Relaxed structures from a DFT study of an O vacancy holding one H in amorphous Ga-Zn oxide (Ga:Zn = 5:1)

They can include metastable forms and reference structures, such as a clean host or a free molecule. Learned potentials proposed many of the starting structures, and made any amorphous part.

A periodic cell (Ga60HO101Zn12, charge +1), relaxed in r2SCAN:
174
Lattice="12.8269 0 0 0 12.8269 0 0 0 12.8269" pbc="T T T"
O 0.597 0.1 0.143
O 5.386 6.09 0.093
Ga 1.527 4.146 0.178
O 8.094 5.099 0.181
Ga 5.192 12.741 0.185
O 2.399 8.976 0.396
Ga 8.462 9.149 0.525
O 10.321 8.785 0.575
O 6.606 2.789 0.663
Ga 6.311 4.619 0.651
O 11.122 1.071 0.796
O 12.558 4.798 0.938
Ga 3.903 9.941 0.862
Ga 0.105 1.809 1.025
O 12.716 7.474 1.054
O 0.078 10.287 1.051
O 4.024 0.866 1.318
Ga 3.607 2.594 1.296
Ga 5.732 7.617 1.325
Ga 1.266 11.679 1.263
O 2.202 5.503 1.357
Ga 10.954 10.362 1.361
O 6.441 12.41 1.483
Ga 1.051 8.781 1.595
O 1.786 2.753 1.772
O 7.439 8.224 1.821
Zn 7.198 1.329 1.903
Ga 8.719 4.744 1.881
O 9.134 10.616 1.87
O 2.861 11.265 1.914
Ga 0.601 6.127 2.097
O 4.57 3.884 2.265
Ga 11.35 4.263 2.259
O 10.129 5.844 2.29
O 4.981 9.49 2.318
Ga 10.433 1.524 2.437
O 9.656 3.276 2.527
O 6.99 4.965 2.481
Ga 3.571 5.492 2.54
O 12.132 2.573 2.592
O 4.753 6.827 2.678
Zn 5.835 11.184 2.846
H 0.788 12.471 2.776
O 8.829 0.682 3.015
O 1.538 7.681 3.038
Zn 3.485 0.098 3.088
O 11.535 10.535 3.169
Ga 8.82 11.671 3.33
O 12.393 5.421 3.501
O 6.83 2.274 3.604
Ga 5.984 3.883 3.596
Ga 7.729 8.831 3.556
O 11.364 0.554 3.844
Zn 1.818 3.224 3.798
Ga 10.6 6.763 3.826
Ga 12.467 11.935 3.846
Zn 4.661 8.41 3.87
O 7.366 10.654 3.934
O 9.411 8.267 4.022
O 4.572 11.807 4.149
O 2.852 5.006 4.195
O 11.888 8.063 4.177
O 2.925 1.644 4.257
Ga 10.711 9.54 4.579
Ga 8.317 1.889 4.699
Ga 0.785 7.719 4.74
O 6.463 8.153 4.683
Ga 11.865 2.009 4.9
O 9.69 11.138 4.882
O 0.319 3.302 5.029
O 5.503 4.738 5.193
O 10.087 2.568 5.26
O 10.522 5.646 5.328
O 3.619 7.677 5.259
O 0.431 11.531 5.411
Ga 12.378 4.981 5.502
Ga 3.909 5.84 5.478
O 8.25 0.359 5.779
O 1.376 9.05 5.912
Ga 4.926 11.781 5.899
Ga 3.444 1.656 6.004
O 0.685 6.369 5.996
O 7.533 2.927 6.114
Ga 8.257 11.106 6.131
O 4.966 0.74 6.43
Ga 7.07 7.97 6.392
O 11.25 9.612 6.372
O 11.947 0.991 6.484
O 7.707 6.217 6.527
Ga 3.147 8.953 6.539
Ga 6.865 4.542 6.578
O 8.469 9.158 6.659
O 6.505 11.203 6.712
Ga 0.609 12.817 6.725
Zn 10.145 0.235 6.757
Zn 6.81 1.226 6.913
Ga 9.556 5.939 6.912
Ga 0.135 10.032 6.895
O 4.016 10.494 6.851
O 2.184 0.776 7.113
Ga 10.125 3.08 7.054
O 11.74 4.114 7.148
O 3.211 3.047 7.233
O 4.108 5.929 7.312
O 5.741 8.429 7.59
Ga 10.078 8.838 7.592
O 9.306 11.584 7.626
O 9.097 4.379 7.81
Zn 0.999 7.325 7.791
O 10.371 7.117 7.94
O 0.575 11.486 7.987
Ga 4.144 4.305 8.121
O 9.913 1.648 8.174
O 6.027 4.222 8.232
O 2.861 8.118 8.155
Ga 5.801 10.275 8.188
O 0.046 8.914 8.427
Ga 4.52 7.469 8.621
Ga 2.355 1.824 8.67
Ga 12.614 4.333 8.736
O 7.011 1.033 8.786
O 0.943 5.737 8.833
O 0.876 2.886 9.189
O 10.202 9.59 9.338
O 7.31 10.07 9.307
Ga 8.898 10.928 9.27
O 4.864 11.516 9.28
Ga 8.698 1.111 9.419
Zn 5.395 0.491 9.643
O 3.927 1.823 9.674
Zn 9.517 4.141 9.747
Ga 1.19 11.623 9.722
O 3.4 4.473 9.823
Ga 6.519 4.984 9.867
Ga 11.952 9.486 9.907
O 1.438 0.587 9.966
O 5.384 6.439 9.95
O 11.407 4.099 10.111
O 8.218 5.492 10.209
O 4.925 8.908 10.188
Ga 2.025 5.663 10.3
O 9.017 12.367 10.409
O 2.284 10.373 10.477
Ga 0.219 1.888 10.604
Ga 4.101 10.529 10.602
O 12.436 11.186 10.584
O 8.704 2.487 10.724
Ga 4.184 3.152 10.907
O 11.407 1.093 10.994
O 2.862 7.135 10.987
Zn 6.857 9.208 10.967
O 5.982 3.655 11.069
O 12.599 8.421 11.236
Zn 1.714 8.686 11.384
Ga 4.647 7.27 11.501
O 5.832 0.861 11.568
O 0.834 5.152 11.569
Ga 7.134 2.177 11.822
Ga 8.755 6.297 11.778
Ga 11.754 4.699 11.907
O 10.632 6.278 11.85
O 7.99 7.93 11.938
Ga 11.901 12.364 11.92
Ga 10.116 1.963 12.187
O 0.472 2.691 12.253
O 7.746 10.509 12.285
O 4.375 11.211 12.339
Ga 8.764 12.008 12.283
O 3.308 3.421 12.486
Ga 11.515 7.714 12.533
O 10.478 3.638 12.715
O 5.086 8.603 12.729
O 10.539 11.454 12.675
O 8.538 0.968 12.773

A periodic cell (Ga60HO101Zn12, charge +1), relaxed in HSE06:
174
Lattice="12.8269 0 0 0 12.8269 0 0 0 12.8269" pbc="T T T"
O 5.408 6.092 0.082
O 0.582 0.09 0.154
Ga 1.522 4.139 0.187
O 8.112 5.122 0.196
Ga 5.187 12.743 0.189
O 2.38 9.003 0.399
Ga 8.466 9.153 0.522
O 10.324 8.793 0.57
O 6.629 2.805 0.656
Ga 6.337 4.631 0.651
O 11.112 1.077 0.8
O 12.551 4.798 0.935
Ga 3.895 9.946 0.864
Ga 0.092 1.806 1.018
O 12.719 7.471 1.043
O 0.071 10.285 1.083
O 4.033 0.882 1.32
Ga 3.604 2.602 1.293
Ga 5.729 7.619 1.315
Ga 1.258 11.673 1.268
O 2.195 5.494 1.368
Ga 10.949 10.366 1.364
O 6.431 12.421 1.487
Ga 1.044 8.776 1.595
O 1.79 2.755 1.769
O 7.428 8.24 1.812
Zn 7.202 1.332 1.906
Ga 8.732 4.75 1.889
O 9.136 10.618 1.868
O 2.859 11.284 1.902
Ga 0.596 6.128 2.092
O 4.571 3.881 2.269
Ga 11.364 4.266 2.271
O 10.134 5.843 2.311
O 4.969 9.493 2.314
Ga 10.441 1.533 2.444
O 9.675 3.286 2.524
O 7.001 4.961 2.479
Ga 3.57 5.485 2.54
O 12.139 2.576 2.574
O 4.751 6.821 2.66
Zn 5.83 11.182 2.845
H 0.791 12.474 2.785
O 8.841 0.685 3.02
O 1.518 7.683 3.038
Zn 3.484 0.109 3.09
O 11.519 10.551 3.176
Ga 8.819 11.674 3.324
O 12.4 5.424 3.499
Ga 7.731 8.836 3.547
O 6.847 2.289 3.603
Ga 5.988 3.887 3.589
O 11.385 0.571 3.845
Zn 1.815 3.217 3.801
Ga 10.595 6.769 3.837
Zn 4.681 8.392 3.863
O 7.369 10.653 3.918
Ga 12.463 11.936 3.853
O 9.41 8.272 4.019
O 4.577 11.821 4.148
O 2.863 5.005 4.196
O 11.879 8.067 4.178
O 2.918 1.644 4.276
Ga 10.703 9.545 4.577
Ga 8.312 1.891 4.711
Ga 0.77 7.719 4.738
O 6.479 8.151 4.68
Ga 11.858 2.003 4.93
O 9.676 11.138 4.878
O 0.298 3.303 5.018
O 5.509 4.746 5.182
O 10.082 2.561 5.277
O 10.527 5.651 5.335
O 3.633 7.676 5.259
O 0.43 11.532 5.414
Ga 12.375 4.982 5.503
Ga 3.914 5.842 5.474
O 8.243 0.363 5.781
O 1.375 9.043 5.909
Ga 4.924 11.775 5.894
Ga 3.437 1.647 6.017
O 0.675 6.371 5.991
O 7.519 2.932 6.117
Ga 8.256 11.104 6.13
O 4.955 0.728 6.43
Ga 7.076 7.969 6.389
O 11.251 9.617 6.366
O 11.946 0.976 6.495
O 7.706 6.214 6.524
Ga 3.146 8.947 6.532
Ga 6.853 4.546 6.573
O 8.47 9.158 6.653
O 6.503 11.193 6.699
Ga 0.606 12.805 6.735
Zn 10.128 0.244 6.764
O 4.023 10.482 6.836
Zn 6.798 1.229 6.915
Ga 9.55 5.939 6.913
Ga 0.136 10.023 6.892
O 2.166 0.786 7.121
Ga 10.131 3.084 7.065
O 11.75 4.104 7.151
O 3.224 3.032 7.251
O 4.106 5.921 7.304
O 5.755 8.427 7.594
Ga 10.078 8.845 7.584
O 9.305 11.578 7.618
O 9.109 4.383 7.812
Zn 1.006 7.314 7.794
O 10.352 7.126 7.931
O 0.589 11.47 7.986
Ga 4.139 4.308 8.124
O 2.873 8.108 8.143
O 9.9 1.652 8.177
O 6.02 4.237 8.229
Ga 5.811 10.275 8.181
O 0.041 8.906 8.42
Ga 4.53 7.467 8.612
Ga 2.352 1.824 8.679
Ga 12.617 4.328 8.741
O 7.006 1.019 8.787
O 0.945 5.729 8.843
O 0.87 2.877 9.197
O 10.21 9.598 9.323
O 7.321 10.073 9.295
Ga 8.904 10.929 9.26
O 4.876 11.501 9.283
Ga 8.688 1.111 9.42
Zn 5.388 0.487 9.653
O 3.911 1.815 9.696
Ga 1.197 11.617 9.721
Zn 9.511 4.14 9.755
O 3.397 4.471 9.823
Ga 6.51 4.984 9.869
O 5.373 6.436 9.946
Ga 11.953 9.484 9.897
O 1.431 0.579 9.966
O 11.406 4.118 10.107
O 8.207 5.485 10.224
O 4.936 8.902 10.199
Ga 2.023 5.656 10.309
O 9.021 12.364 10.397
O 2.296 10.374 10.471
Ga 0.225 1.879 10.613
Ga 4.111 10.521 10.605
O 12.443 11.179 10.58
O 8.693 2.481 10.719
Ga 4.179 3.155 10.91
O 11.414 1.089 11.002
O 2.857 7.128 10.992
Zn 6.879 9.207 10.952
O 5.975 3.647 11.057
O 12.592 8.431 11.235
Zn 1.714 8.689 11.386
Ga 4.641 7.27 11.497
O 5.832 0.862 11.577
O 0.835 5.135 11.574
Ga 7.132 2.175 11.82
Ga 8.76 6.303 11.777
Ga 11.75 4.703 11.904
O 10.634 6.285 11.852
O 8.002 7.935 11.936
Ga 11.906 12.356 11.913
Ga 10.117 1.955 12.188
O 0.481 2.679 12.256
O 7.761 10.511 12.279
O 4.382 11.209 12.34
Ga 8.775 12.007 12.269
O 3.305 3.423 12.486
Ga 11.515 7.721 12.531
O 10.476 3.633 12.687
O 5.053 8.592 12.736
O 10.546 11.461 12.679
O 8.541 0.961 12.755

A periodic cell (Ga60HO101Zn12, net moment 1 μB), relaxed in r2SCAN:
174
Lattice="12.8269 0 0 0 12.8269 0 0 0 12.8269" pbc="T T T"
O 8.623 0.984 0.012
Ga 5.099 0.024 0.221
O 8.055 5.163 0.238
O 5.287 6.07 0.168
Ga 1.574 4.152 0.273
O 2.399 8.93 0.404
Ga 8.417 9.021 0.391
O 6.671 2.832 0.722
Ga 6.274 4.644 0.761
O 10.221 8.816 0.783
O 11.243 1.06 0.881
Ga 3.673 10.16 0.889
O 12.543 4.814 0.999
O 0.01 10.284 0.957
Ga 1.013 11.896 1.026
O 12.678 7.533 1.131
Ga 0.165 1.89 1.295
O 2.223 5.658 1.316
Ga 5.625 7.801 1.262
Ga 10.967 10.468 1.342
O 3.919 0.853 1.413
Ga 3.608 2.602 1.45
O 6.42 12.498 1.444
Ga 1.022 8.877 1.625
O 9.315 11.288 1.701
O 7.387 8.271 1.767
H 1.055 0.664 1.86
O 1.858 3.056 1.945
Ga 8.718 4.794 1.919
O 2.547 11.33 1.872
Zn 7.154 1.391 1.991
Ga 0.61 6.17 2.111
O 4.884 9.554 2.162
O 4.63 3.978 2.269
Ga 11.353 4.337 2.367
O 10.128 5.901 2.361
Ga 10.434 1.567 2.463
O 9.665 3.341 2.538
Ga 3.578 5.568 2.52
O 7.008 5.027 2.56
O 4.726 6.946 2.637
O 12.092 2.665 2.756
Zn 5.775 11.286 2.797
O 8.812 0.829 3.117
O 1.496 7.756 3.064
O 11.556 10.47 3.212
Zn 3.069 12.751 3.346
Ga 8.832 11.803 3.384
Ga 12.636 11.971 3.441
Ga 7.711 8.849 3.517
O 12.44 5.478 3.566
O 6.782 2.326 3.686
Ga 5.985 3.944 3.659
O 7.381 10.671 3.671
O 11.417 0.487 3.767
Zn 4.633 8.502 3.832
Zn 1.857 3.328 3.943
Ga 10.575 6.785 3.92
O 9.39 8.312 4.021
O 2.894 5.103 4.203
O 4.489 11.709 4.158
O 3.038 1.774 4.268
O 11.819 8.057 4.406
O 6.432 8.216 4.646
Ga 10.684 9.602 4.637
O 1.232 12.17 4.592
Ga 8.291 1.852 4.76
Ga 0.757 7.686 4.755
Ga 11.906 1.869 4.933
O 9.606 11.151 4.926
O 0.315 3.242 5.124
O 3.613 7.746 5.248
O 10.128 2.411 5.335
O 5.509 4.791 5.258
O 10.519 5.562 5.359
Ga 3.921 5.914 5.52
Ga 12.372 4.913 5.582
O 7.958 0.286 5.703
O 1.309 9.126 5.818
Ga 4.926 11.771 5.916
Ga 3.506 1.719 6.021
O 0.704 6.325 6.017
O 7.583 2.94 6.179
Ga 8.224 11.267 6.235
Ga 0.954 12.623 6.346
O 4.987 0.738 6.418
O 12.16 0.678 6.406
Ga 7.035 8.006 6.366
O 7.718 6.245 6.523
Ga 3.085 9.018 6.507
O 11.201 9.776 6.474
Ga 6.883 4.558 6.62
O 8.413 9.214 6.649
O 6.45 11.115 6.765
Ga 9.551 5.915 6.937
O 3.931 10.548 6.885
Zn 6.783 1.241 6.97
O 2.265 0.788 7.081
Ga 10.097 3.023 7.08
Ga 0.091 9.714 7.061
Zn 10.597 0.009 7.198
O 11.76 4.002 7.232
O 3.205 3.072 7.285
O 4.034 5.952 7.36
O 5.69 8.41 7.532
Ga 9.955 8.86 7.585
O 0.842 11.285 7.629
O 9.106 4.358 7.834
Zn 1.095 7.106 7.814
O 10.403 7.158 7.842
O 9.271 11.639 7.76
O 2.774 8.125 8.086
O 9.971 1.584 8.218
Ga 4.124 4.33 8.181
O 6.013 4.269 8.257
Ga 5.696 10.241 8.301
O 0.02 8.647 8.526
Ga 4.46 7.549 8.636
Ga 2.344 1.779 8.679
O 7.035 1.058 8.831
Ga 12.633 4.13 8.851
O 0.995 5.54 8.852
O 4.786 11.646 9.296
O 10.063 9.482 9.364
O 7.235 10.087 9.405
Ga 8.834 10.909 9.422
Ga 8.725 1.053 9.481
O 0.931 2.781 9.464
Ga 1.17 11.495 9.475
Zn 5.407 0.559 9.691
O 3.91 1.851 9.716
O 1.51 0.416 9.789
Zn 9.498 4.079 9.784
O 3.493 4.502 9.927
Ga 6.494 5.014 9.901
O 4.815 9.1 9.878
Ga 11.816 9.316 9.892
O 5.4 6.526 9.968
O 12.248 11.135 10.003
O 11.363 4.238 10.151
O 8.217 5.468 10.204
Ga 2.018 5.562 10.353
O 2.178 10.31 10.434
O 9.026 12.355 10.518
Ga 3.98 10.623 10.565
O 8.721 2.463 10.744
O 11.45 1.092 10.943
Ga 0.476 1.558 10.906
Ga 4.23 3.116 11
O 2.822 7.112 10.958
Zn 6.665 9.217 11.044
O 6.012 3.691 11.119
O 12.497 8.489 11.35
Zn 1.655 8.658 11.407
Ga 11.787 12.157 11.485
O 5.777 0.99 11.628
O 0.836 5.078 11.635
Ga 4.577 7.074 11.561
Ga 8.755 6.252 11.768
O 8.025 7.904 11.804
Ga 7.202 2.198 11.889
Ga 11.743 4.717 11.953
O 10.617 6.307 11.964
Ga 10.243 1.885 12.228
O 0.614 12.579 12.216
O 4.287 11.284 12.333
O 5.189 8.585 12.447
O 7.729 10.491 12.367
O 10.584 11.253 12.431
O 0.638 2.556 12.459
O 3.361 3.407 12.584
Ga 8.807 11.957 12.63
O 10.495 3.6 12.7
Ga 11.429 7.772 12.674

A periodic cell (Ga60HO101Zn12, net moment 1 μB), relaxed in HSE06:
174
Lattice="12.8269 0 0 0 12.8269 0 0 0 12.8269" pbc="T T T"
Ga 5.102 0.024 0.217
O 8.067 5.182 0.248
O 5.295 6.061 0.16
Ga 1.566 4.148 0.279
O 2.395 8.954 0.407
Ga 8.426 9.021 0.389
O 6.685 2.844 0.71
Ga 6.292 4.652 0.758
O 10.229 8.823 0.777
O 11.239 1.063 0.891
Ga 3.664 10.18 0.896
O 12.537 4.818 0.995
O 0.011 10.29 0.994
Ga 1.011 11.9 1.036
O 12.687 7.53 1.114
Ga 5.625 7.811 1.25
Ga 0.154 1.886 1.29
O 2.215 5.651 1.326
Ga 10.966 10.472 1.349
O 3.931 0.87 1.395
Ga 3.606 2.61 1.432
O 6.41 12.508 1.45
Ga 1.02 8.871 1.621
O 9.319 11.294 1.7
O 7.384 8.282 1.76
H 1.055 0.673 1.88
O 1.864 3.055 1.941
Ga 8.724 4.799 1.924
O 2.553 11.354 1.87
Zn 7.155 1.396 1.989
Ga 0.605 6.172 2.107
O 4.88 9.555 2.148
O 4.63 3.974 2.269
Ga 11.359 4.342 2.368
O 10.127 5.899 2.377
Ga 10.439 1.578 2.471
O 9.676 3.348 2.527
Ga 3.581 5.561 2.513
O 7.013 5.02 2.555
O 4.722 6.947 2.611
O 12.094 2.674 2.742
Zn 5.779 11.283 2.797
O 8.821 0.832 3.125
O 1.478 7.761 3.063
O 11.535 10.491 3.222
Ga 8.835 11.806 3.38
Zn 3.074 12.754 3.357
Ga 7.717 8.85 3.51
Ga 12.624 11.977 3.459
Ga 5.987 3.943 3.65
O 12.438 5.486 3.56
O 6.794 2.336 3.683
O 7.389 10.668 3.654
O 11.426 0.51 3.772
Zn 4.651 8.485 3.823
Zn 1.857 3.322 3.941
Ga 10.574 6.788 3.926
O 9.39 8.312 4.019
O 2.906 5.102 4.197
O 4.496 11.713 4.161
O 3.02 1.763 4.295
O 11.814 8.064 4.395
O 6.446 8.214 4.642
Ga 10.674 9.604 4.636
O 1.209 12.151 4.616
Ga 8.286 1.85 4.767
Ga 0.742 7.687 4.752
O 9.592 11.147 4.924
Ga 11.898 1.875 4.952
O 0.297 3.251 5.11
O 5.515 4.798 5.242
O 3.626 7.745 5.244
O 10.12 2.415 5.347
O 10.525 5.574 5.367
Ga 3.927 5.914 5.509
Ga 12.367 4.916 5.583
O 7.955 0.287 5.706
O 1.309 9.109 5.829
Ga 4.925 11.759 5.918
Ga 3.497 1.704 6.04
O 0.691 6.329 6.01
O 7.566 2.943 6.175
Ga 8.223 11.269 6.238
O 4.975 0.723 6.419
O 12.155 0.683 6.413
Ga 7.043 8.004 6.362
Ga 0.944 12.625 6.36
O 7.716 6.239 6.517
Ga 3.087 9.004 6.505
O 11.204 9.766 6.466
Ga 6.872 4.56 6.61
O 8.416 9.21 6.646
O 6.45 11.105 6.76
Ga 9.544 5.914 6.938
O 3.935 10.531 6.874
Zn 6.772 1.242 6.967
O 2.249 0.79 7.098
Ga 10.106 3.026 7.089
Ga 0.09 9.715 7.059
Zn 10.59 0.025 7.217
O 11.768 3.996 7.234
O 3.218 3.054 7.304
O 4.034 5.944 7.343
O 5.705 8.404 7.533
Ga 9.955 8.863 7.581
O 0.828 11.285 7.636
O 9.115 4.358 7.832
Zn 1.093 7.1 7.812
O 10.379 7.161 7.844
O 9.274 11.632 7.754
O 2.786 8.107 8.079
O 9.961 1.592 8.227
Ga 4.12 4.336 8.176
O 6.006 4.282 8.249
Ga 5.708 10.236 8.303
O 0.015 8.646 8.517
Ga 4.472 7.552 8.632
Ga 2.339 1.777 8.694
O 7.03 1.047 8.827
Ga 12.634 4.133 8.854
O 0.991 5.542 8.863
O 4.8 11.634 9.299
O 10.075 9.493 9.352
O 7.245 10.083 9.403
Ga 8.838 10.909 9.415
Ga 8.712 1.051 9.485
O 0.921 2.775 9.463
Ga 1.17 11.496 9.48
Zn 5.403 0.557 9.697
O 3.892 1.84 9.742
O 1.494 0.416 9.798
Zn 9.495 4.075 9.789
O 3.483 4.501 9.917
Ga 6.489 5.009 9.897
O 4.822 9.098 9.87
Ga 11.821 9.315 9.886
O 5.389 6.516 9.962
O 12.259 11.127 10.018
O 11.362 4.253 10.144
O 8.207 5.459 10.217
Ga 2.015 5.561 10.36
O 2.19 10.314 10.424
O 9.029 12.352 10.507
Ga 3.989 10.616 10.562
O 8.704 2.459 10.738
Ga 0.469 1.563 10.908
O 11.454 1.085 10.955
Ga 4.219 3.127 10.995
O 2.819 7.101 10.976
Zn 6.683 9.21 11.042
O 6.001 3.684 11.103
O 12.495 8.496 11.347
Zn 1.661 8.664 11.406
Ga 11.798 12.154 11.492
O 5.794 0.978 11.63
O 0.835 5.063 11.636
Ga 4.578 7.062 11.558
Ga 8.763 6.253 11.765
O 8.048 7.906 11.803
Ga 7.199 2.196 11.884
Ga 11.741 4.719 11.947
O 10.621 6.311 11.965
Ga 10.246 1.876 12.236
O 0.613 12.574 12.23
O 4.293 11.279 12.333
O 5.202 8.568 12.43
O 7.745 10.49 12.369
O 10.592 11.264 12.441
O 0.641 2.548 12.463
O 3.353 3.416 12.577
Ga 8.818 11.955 12.631
O 10.498 3.593 12.676
Ga 11.432 7.776 12.669
O 8.63 0.977 12.824

A periodic cell (Ga60HO101Zn12, charge -1), relaxed in r2SCAN:
174
Lattice="12.8269 0 0 0 12.8269 0 0 0 12.8269" pbc="T T T"
O 8.561 0.99 0.037
O 5.404 6.126 0.119
O 8.106 5.115 0.211
Ga 5.184 12.79 0.161
Ga 1.512 4.076 0.269
O 2.389 8.919 0.428
Ga 8.447 9.048 0.423
O 6.633 2.836 0.687
Ga 6.318 4.67 0.77
O 10.262 8.848 0.778
Ga 3.782 10.064 0.8
O 11.159 0.934 0.87
O 12.583 4.887 0.927
Ga 1.159 12.1 0.872
O 12.714 7.628 1.11
O 0.081 10.507 1.163
O 4.066 0.914 1.327
Ga 0.321 1.52 1.254
Ga 3.709 2.657 1.327
O 2.23 5.613 1.304
Ga 5.669 7.735 1.3
Ga 10.999 10.53 1.352
O 6.49 12.454 1.407
Ga 1.034 8.997 1.652
O 9.237 11.188 1.687
O 2.703 11.392 1.661
O 7.415 8.276 1.79
Zn 7.301 1.356 1.894
O 1.954 2.97 1.87
Ga 8.814 4.724 1.875
Ga 0.645 6.242 2.067
O 4.7 3.999 2.224
O 4.899 9.536 2.224
Ga 11.465 4.261 2.275
O 10.194 5.869 2.277
Ga 10.586 1.527 2.513
Ga 3.578 5.537 2.509
O 12.248 2.588 2.567
O 9.776 3.299 2.567
O 7.11 4.987 2.552
O 4.762 6.885 2.667
Zn 5.831 11.23 2.747
Zn 3.292 0.028 3.007
O 1.542 7.802 3.05
O 8.924 0.777 3.149
O 11.437 10.594 3.232
Ga 8.891 11.749 3.387
H 1.24 12.098 3.433
O 12.484 5.452 3.497
Ga 7.718 8.841 3.543
O 6.874 2.277 3.602
Ga 6.061 3.901 3.626
O 7.399 10.672 3.732
Zn 1.817 3.263 3.828
Ga 10.608 6.784 3.815
Zn 4.607 8.481 3.829
O 11.543 0.551 3.908
Ga 12.614 11.85 3.916
O 9.397 8.282 4.016
O 4.523 11.788 4.055
O 2.964 1.674 4.202
O 2.897 5.047 4.178
O 11.875 8.077 4.2
Ga 10.702 9.553 4.643
Ga 8.357 1.86 4.74
Ga 0.774 7.72 4.74
O 6.423 8.216 4.657
O 9.622 11.108 4.956
Ga 11.934 1.92 5.086
O 0.32 3.291 5.079
O 5.531 4.757 5.202
O 10.138 2.509 5.348
O 10.541 5.635 5.311
O 3.636 7.711 5.254
Ga 12.383 4.966 5.515
Ga 3.943 5.876 5.465
O 0.021 11.436 5.679
Ga 4.922 11.772 5.808
O 8.273 0.347 5.869
O 1.341 9.055 5.9
Ga 3.438 1.649 5.951
O 0.695 6.353 5.99
O 7.496 2.898 6.103
Ga 8.276 11.136 6.256
O 4.962 0.72 6.374
Ga 7.022 7.965 6.364
O 11.169 9.488 6.449
O 7.703 6.219 6.473
Ga 3.097 8.975 6.532
Ga 6.893 4.528 6.595
O 11.989 0.977 6.707
O 8.397 9.154 6.687
O 6.487 11.194 6.674
O 4.037 10.483 6.778
Zn 10.187 0.208 6.925
Zn 6.795 1.208 6.943
Ga 9.545 5.895 6.884
Ga 0.61 12.677 6.918
O 2.119 0.843 7.006
Ga 0.081 9.958 6.972
Ga 10.149 3.05 7.123
O 3.233 3.04 7.213
O 11.743 4.105 7.204
O 4.1 5.939 7.303
O 5.725 8.427 7.583
Ga 9.959 8.758 7.635
O 9.041 4.345 7.775
Zn 1.021 7.244 7.789
O 9.311 11.553 7.757
O 10.288 7.042 7.982
O 0.982 11.258 8.007
Ga 4.144 4.311 8.104
O 2.829 8.111 8.131
O 6.026 4.232 8.228
Ga 5.761 10.288 8.168
O 9.86 1.654 8.265
O 12.776 8.736 8.418
Ga 2.314 1.836 8.613
Ga 4.496 7.503 8.634
O 6.997 0.98 8.811
Ga 12.61 4.277 8.82
O 0.959 5.681 8.86
O 4.778 11.525 9.236
O 0.911 2.906 9.363
O 10.013 9.405 9.412
O 7.22 10.128 9.364
Ga 8.867 10.893 9.42
Ga 8.669 1.048 9.521
O 1.371 0.544 9.69
Zn 5.36 0.477 9.654
O 3.877 1.793 9.67
Zn 9.461 4.065 9.745
O 3.449 4.459 9.82
Ga 11.818 9.337 9.84
Ga 6.491 4.983 9.878
Ga 1.116 11.557 9.887
O 5.374 6.451 9.954
O 12.09 11.16 9.973
O 11.328 4.237 10.126
O 4.842 8.903 10.106
O 8.203 5.464 10.201
Ga 2.029 5.563 10.332
O 2.225 10.244 10.518
Ga 4.02 10.515 10.546
O 9.009 12.345 10.534
Ga 0.374 1.714 10.771
O 8.683 2.475 10.76
Ga 4.192 3.105 10.909
O 11.398 1.14 10.965
O 5.979 3.644 11.046
O 2.819 7.067 11.024
Zn 6.724 9.244 11.021
O 12.497 8.523 11.325
Ga 4.608 7.22 11.513
Zn 1.648 8.608 11.453
Ga 11.704 12.189 11.457
O 5.809 0.936 11.561
O 0.837 4.979 11.567
Ga 7.147 2.221 11.849
Ga 8.753 6.261 11.758
Ga 11.733 4.734 11.924
O 10.621 6.332 11.941
O 7.995 7.902 11.851
O 0.69 12.258 11.877
Ga 10.222 1.888 12.309
O 7.725 10.473 12.339
O 4.399 11.248 12.261
O 0.622 2.459 12.439
O 3.358 3.433 12.495
O 10.558 11.279 12.464
O 5.11 8.641 12.614
O 10.519 3.612 12.74
Ga 11.444 7.796 12.653
Ga 8.774 11.957 12.653
